Relaxed structures: Amm2 BaTiO3(010) on P-4m2 Si3Ge(112) [diamond structure (110)]

2 cells of BaTiO3(010) on 1 of Si3Ge(112), with [001] along [1-10]; the film is strained by −2.4% and −3.8% in the plane and +1.6% along its normal. The learned potential PET-MAD placed the film on the substrate, for up to three pairs of terminations. DFT then relaxed up to 6 Å on each side of the interface, with the rest of the substrate held and the rest of the film rigid, and the same atoms of each slab alone.

The interface (14 Ba, 12 Ge, 4 H, 42 O, 36 Si and 14 Ti atoms), relaxed in r2SCAN+rVV10:
122
Lattice="5.4703 0 0 0 7.7543 0 0 0 57.6" pbc="T T F"
H 3.58 1.839 6.842
H 0.528 3.796 6.828
H 3.625 5.804 6.812
H 0.485 7.722 6.855
Si 1.407 3.798 8.035
Si 2.723 1.865 8.069
Ge 2.717 5.775 8.052
Si 1.353 7.719 8.071
Si 4.115 1.853 9.956
Ge 0.006 3.818 9.964
Si 4.096 5.774 9.991
Si 5.467 7.686 9.983
Ge 2.735 1.874 11.907
Si 1.366 3.836 11.93
Si 2.737 5.747 11.912
Si 1.374 7.663 11.888
Si 0 3.805 13.844
Si 4.103 5.724 13.825
Ge 0 7.682 13.844
Si 4.103 1.885 13.863
Si 2.735 1.875 15.783
Si 1.368 3.794 15.763
Ge 2.735 5.752 15.783
Si 1.368 7.71 15.802
Si 4.103 1.865 17.702
Ge 0 3.823 17.721
Si 4.103 5.781 17.74
Si 0 7.7 17.721
Si 1.368 7.69 19.64
Ge 2.735 1.893 19.66
Si 1.368 3.851 19.679
Si 2.735 5.77 19.66
Si 4.103 1.922 21.618
Si 0 3.841 21.598
Si 4.103 5.76 21.579
Ge 0 7.718 21.598
Si 2.735 1.911 23.537
Si 1.368 3.831 23.518
Ge 2.735 5.789 23.537
Si 1.368 7.746 23.556
Si 4.093 1.888 25.488
Ge 5.469 3.842 25.458
Si 4.103 5.803 25.525
Si 5.468 7.727 25.46
Si 1.359 3.868 27.432
Si 2.715 5.793 27.441
Si 1.335 7.698 27.394
Ge 2.722 1.897 27.455
Si 0.025 3.862 29.316
Si 4.207 1.899 29.371
Si 4.151 5.785 29.351
Ge 0.111 7.697 29.402
O 3.404 1.904 30.862
O 3.382 5.781 30.863
Ba 1.903 3.84 32.089
Ba 1.911 7.718 32.143
O 4.668 3.842 32.373
O 4.656 7.72 32.398
Ti 4.532 1.901 32.48
Ti 4.532 5.777 32.47
O 0.577 1.908 33.635
O 0.576 5.776 33.632
O 3.245 1.913 33.715
O 3.246 5.77 33.709
O 1.874 3.843 35.146
O 1.877 7.719 35.136
Ti 1.813 1.903 35.219
Ba 4.592 3.84 35.213
Ti 1.813 5.775 35.216
Ba 4.591 7.714 35.216
O 0.487 1.904 36.563
O 3.22 1.904 36.611
O 0.487 5.783 36.562
O 3.22 5.782 36.61
Ti 4.517 1.871 38.068
Ba 1.831 3.835 38.068
O 4.614 3.855 38.07
Ti 4.517 5.748 38.068
Ba 1.831 7.712 38.068
O 4.614 7.732 38.07
O 0.521 1.919 39.521
O 3.257 1.918 39.497
O 0.521 5.796 39.521
O 3.257 5.796 39.497
Ti 1.782 1.871 40.947
Ba 4.566 3.835 40.946
O 1.879 3.855 40.948
Ti 1.782 5.748 40.947
O 1.879 7.732 40.948
Ba 4.566 7.712 40.946
O 0.522 1.918 42.375
O 3.257 1.919 42.399
O 0.522 5.796 42.375
O 3.257 5.796 42.399
Ti 4.517 1.871 43.825
Ba 1.831 3.835 43.825
O 4.614 3.855 43.827
Ti 4.517 5.748 43.825
Ba 1.831 7.712 43.825
O 4.614 7.732 43.827
O 0.521 1.919 45.278
O 3.257 1.918 45.254
O 0.521 5.796 45.278
O 3.257 5.796 45.254
Ti 1.751 1.9 46.72
Ba 4.566 3.846 46.673
O 1.882 3.856 46.712
Ti 1.751 5.777 46.72
O 1.882 7.733 46.712
Ba 4.566 7.723 46.673
O 3.251 1.915 48.106
O 3.251 5.792 48.106
O 0.575 1.913 48.17
O 0.575 5.79 48.17
Ti 4.381 1.911 49.509
Ti 4.381 5.788 49.509
O 4.742 3.85 49.628
O 4.742 7.727 49.628
Ba 1.849 3.849 49.742
Ba 1.849 7.726 49.742
O 3.195 1.91 50.796
O 3.195 5.788 50.796

The strained slab of Amm2 BaTiO3(010) alone (14 Ba, 42 O and 14 Ti atoms), relaxed in r2SCAN+rVV10:
70
Lattice="5.4703 0 0 0 7.7543 0 0 0 33.6" pbc="T T F"
O 3.222 1.902 6.963
O 3.222 5.781 6.963
Ba 1.884 3.841 8.013
Ba 1.884 7.718 8.017
O 4.774 3.841 8.126
O 4.774 7.718 8.127
Ti 4.419 1.902 8.237
Ti 4.419 5.78 8.237
O 0.614 1.904 9.569
O 0.614 5.78 9.569
O 3.293 1.903 9.651
O 3.293 5.779 9.651
Ti 1.789 1.901 11.03
O 1.914 3.842 11.035
Ti 1.789 5.777 11.03
O 1.914 7.719 11.034
Ba 4.605 3.839 11.063
Ba 4.605 7.716 11.063
O 0.533 1.905 12.445
O 0.533 5.782 12.445
O 3.279 1.905 12.513
O 3.279 5.783 12.513
Ti 4.543 1.869 13.919
Ba 1.857 3.834 13.919
O 4.64 3.853 13.921
Ti 4.543 5.746 13.919
Ba 1.857 7.711 13.919
O 4.64 7.731 13.921
O 3.283 1.917 15.348
O 3.283 5.794 15.348
O 0.547 1.917 15.372
O 0.547 5.794 15.372
Ti 1.808 1.869 16.798
Ba 4.592 3.834 16.798
O 1.905 3.853 16.799
Ti 1.808 5.746 16.798
O 1.905 7.731 16.799
Ba 4.592 7.711 16.798
O 0.547 1.917 18.227
O 0.547 5.794 18.227
O 3.283 1.917 18.251
O 3.283 5.794 18.251
Ti 4.543 1.869 19.677
Ba 1.857 3.834 19.676
O 4.64 3.853 19.678
Ti 4.543 5.746 19.677
Ba 1.857 7.711 19.676
O 4.64 7.731 19.678
O 0.547 1.917 21.129
O 3.283 1.917 21.105
O 0.547 5.794 21.129
O 3.283 5.794 21.105
Ba 4.592 3.844 22.524
Ba 4.592 7.721 22.524
Ti 1.776 1.898 22.572
O 1.908 3.854 22.563
Ti 1.776 5.775 22.572
O 1.908 7.731 22.563
O 0.601 1.912 24.021
O 3.277 1.913 23.957
O 0.601 5.789 24.021
O 3.277 5.79 23.957
Ti 4.407 1.909 25.36
Ti 4.407 5.787 25.36
O 4.768 3.849 25.48
O 4.768 7.726 25.48
Ba 1.875 3.847 25.594
Ba 1.875 7.724 25.594
O 3.221 1.909 26.647
O 3.221 5.786 26.647
